Crystal record: K3SbS2Se2 (Fmm2)

This crystal was derived from Na3NbS2Se2 (Fmm2; itself a constructed crystal) by replacing Nb by Sb, then replacing Na by K.

Our DFT code relaxed the cell in r2SCAN, with our DFT code's soft PAW datasets, plane waves to 500 eV, Gaussian smearing of 0.02 eV. That geometry also served for the hybrid HSE06 (our DFT code). A copy was also relaxed with PBEsol (our DFT code).

Computing times, on virtual CPUs of a shared AMD EPYC server
Method | k-points | One run
r2SCAN (our DFT code) | 5×5×5 | 1.7 min on 1 CPU
PBEsol (our DFT code) | 5×5×5 | 66 s on 1 CPU
MN15-L (VASP) | 5×5×5 | not given
HSE06 (our DFT code) | 3×3×3 | 74 s on 1 CPU
HSE12s (VASP) | 3×3×3 | not given
One run is the wall time to compute the 8-atom cell from scratch, at fixed geometry with those k-points, plus any analysis of its bands, orbitals and charges, which differs between methods.

Spin-orbit coupling is left out of the properties listed below, though the crystal holds Sb. The formation energy's elemental references include the S8 molecule.

The crystal is orthorhombic (Fmm2). Its primitive cell in JSON:
{"lattice_angstrom": [[0.0, 5.8882, 4.0232], [5.2644, 0.0, 4.0232], [5.2644, 5.8882, 0.0]], "species": ["K", "K", "K", "S", "S", "Se", "Se", "Sb"], "fractional": [[0.9944, 0.9944, 0.0056], [0.42, 0.42, 0.08], [0.92, 0.92, 0.58], [0.1366, 0.4972, 0.8634], [0.4972, 0.1366, 0.5028], [0.484, 0.8383, 0.1617], [0.8383, 0.484, 0.516], [0.4881, 0.4881, 0.5119]]}

Property | r2SCAN | HSE06 | PBEsol
Band gap (eV) | 2.24 | 2.91 | 1.75
Formation energy (eV/atom) | −1.060 | n/a | −0.867
Volume per atom (Å³) | 31.18 | n/a | 30.06
Mean static permittivity | 7.4 | n/a | 8.1

In r2SCAN the gap is direct; the valence edge is mainly Se p and S p; the conduction edge is mainly Se p, Sb s and S p. The machine-learned potential PET-OMAD-S+D3(BJ) disagrees on the volume per atom, giving 27.43 Å³.

At 0 K, r2SCAN finds no imaginary vibration at the zone centre, though PBEsol finds almost no stiffness against one strain.